Relaxed surfaces of K3Nb3B2O12 (P31m)

Miller indices refer to the conventional cell with roughly a = 8.8 Å, c = 4.0 Å. A slab's termination, or an adsorbate's site, needn't be the most stable one. Unless it was free, the lattice is the bulk crystal's, which may come from another functional.

A (0001) slab (6 B, 9 K, 9 Nb and 36 O atoms), relaxed in r2SCAN with the first 20 atoms held:
60
Lattice="8.8021 0 0 -4.401 7.6228 0 0 0 25.5132" pbc="T T F"
O 3.602 1.432 11.733
O 5.761 2.404 11.733
B 4.401 2.541 11.735
O -0.561 3.836 11.733
O 3.84 3.787 11.733
B 0 5.082 11.735
O 1.36 5.219 11.733
O -0.799 6.191 11.733
O 7.221 0 11.754
O 0.791 1.369 11.754
O -3.61 6.254 11.754
Nb 2.167 0 11.879
Nb -1.084 1.877 11.879
Nb 3.317 5.746 11.879
O 2.307 0 13.718
O -1.153 1.998 13.718
O 3.248 5.625 13.718
K 5.247 0 13.78
K 1.777 3.079 13.78
K -2.624 4.544 13.78
O 7.269 0 7.586
O 0.766 1.327 7.586
O 3.562 1.439 7.631
O 5.775 2.366 7.631
B 4.401 2.541 7.584
O -0.535 3.804 7.631
O 3.866 3.818 7.631
B 0 5.082 7.584
O 1.374 5.257 7.631
O -0.839 6.184 7.631
O -3.635 6.296 7.586
Nb 2.179 0 7.903
Nb -1.09 1.887 7.903
Nb 3.311 5.735 7.903
O 2.248 0 9.679
K 5.249 0 9.741
O -1.124 1.947 9.679
K 1.776 3.077 9.741
K -2.625 4.546 9.741
O 3.277 5.676 9.679
O 3.615 1.427 15.668
O 5.759 2.417 15.668
B 4.401 2.541 15.665
O -0.572 3.844 15.668
O 3.829 3.779 15.668
B 0 5.082 15.665
O 1.358 5.206 15.668
O -0.786 6.196 15.668
O 7.206 0 15.816
O 0.798 1.383 15.816
O -3.603 6.24 15.816
Nb 2.177 0 15.954
Nb -1.088 1.885 15.954
Nb 3.313 5.738 15.954
K 5.276 0 17.615
K 1.763 3.054 17.615
K -2.638 4.569 17.615
O 2.468 0 17.711
O -1.234 2.137 17.711
O 3.167 5.486 17.711

A (10-10) slab (4 B, 6 K, 6 Nb and 24 O atoms), relaxed in r2SCAN:
40
Lattice="3.9535 0 0 0 8.8021 0 0 0 30.757" pbc="T T F"
O 3.944 0.639 7.837
K 1.972 2.289 8.233
B 3.917 8.8 8.961
O 3.883 7.399 9.176
O 1.924 5.425 9.37
Nb 0.099 5.591 9.785
O 3.906 3.594 10.039
O 3.925 0.727 10.208
Nb 0.092 2.246 11.415
O 1.941 2.17 11.55
O 0.062 6.041 11.545
K 2.027 8.052 11.623
O 0.002 3.69 12.876
O 3.919 0.873 13.008
Nb 0.147 5.451 13.52
O 1.992 5.585 13.565
O 0.002 7.469 13.932
B 3.951 0.023 14.061
K 2.039 2.596 14.534
O 0.018 0.554 15.346
O 0.018 4.955 15.411
K 2.039 6.997 16.223
B 3.951 4.424 16.696
O 0.002 3.068 16.825
Nb 0.147 1.05 17.237
O 1.992 1.184 17.192
O 3.919 5.274 17.749
O 0.002 8.091 17.881
K 2.027 3.651 19.134
O 0.062 1.64 19.212
O 1.941 6.571 19.207
Nb 0.092 6.647 19.342
O 3.925 5.128 20.549
O 3.906 7.995 20.718
Nb 0.099 1.19 20.972
O 1.924 1.024 21.387
O 3.883 2.998 21.581
B 3.917 4.399 21.796
K 1.972 6.69 22.524
O 3.944 5.04 22.92

A (10-11) slab (6 B, 9 K, 9 Nb and 36 O atoms), relaxed in r2SCAN with the first 23 atoms held:
60
Lattice="8.8021 0 0 4.401 8.587 0 0 0 27.0264" pbc="T T F"
K 5.247 4.571 11.363
O 5.761 7.583 11.949
B 4.401 7.705 11.887
O 7.649 2.769 12.227
Nb 7.718 7.182 12.32
O 3.602 6.72 12.396
O 9.593 6.674 12.443
K 1.777 1.838 12.78
O 7.221 5.458 13.073
Nb 10.969 5.516 13.184
K 6.178 0.537 13.455
O 3.602 4.178 13.715
O 9.593 4.243 13.704
O 7.649 8.136 13.897
Nb 7.718 3.849 14.049
B 4.401 3.194 14.227
O 5.761 3.315 14.162
O 8.241 2.044 14.821
O 3.84 2.087 14.799
O 11.109 6.362 14.817
K 5.247 6.391 14.872
B 8.802 0.938 15.397
O 1.36 0.816 15.458
O 7.623 6.181 7.387
O 3.358 4.141 7.998
B 4.46 4.676 8.303
O 5.469 5.285 8.718
O 9.659 4.667 8.75
Nb 7.774 5.151 8.794
K 6.244 8.25 9.237
O 7.29 3.249 9.272
Nb 2.11 3.518 9.639
O 3.673 2.305 9.942
O 9.636 2.209 10.054
K 10.455 7.17 10.075
O 7.683 6.232 10.251
B 4.406 1.288 10.523
O 5.794 1.378 10.562
Nb 7.655 1.978 10.641
O 3.803 0.203 11.03
O 8.231 0.133 11.087
O 2.393 4.545 11.053
O 7.631 4.669 15.611
O 12.407 8.472 15.719
O 5.205 0.045 16.008
Nb 3.263 0.441 16.082
K 10.531 3.638 16.582
O 7.194 7.36 16.779
Nb 10.95 7.544 16.817
O 3.652 5.944 17.206
O 9.746 6.146 17.284
O 3.219 1.481 17.523
K 6.311 2.319 17.505
B 4.728 5.473 17.629
O 5.821 4.941 17.912
Nb 7.98 5.575 17.877
O 8.38 3.847 18.152
O 11.272 8.414 18.294
K 6.502 8.527 19.336
O 7.768 6.335 19.451
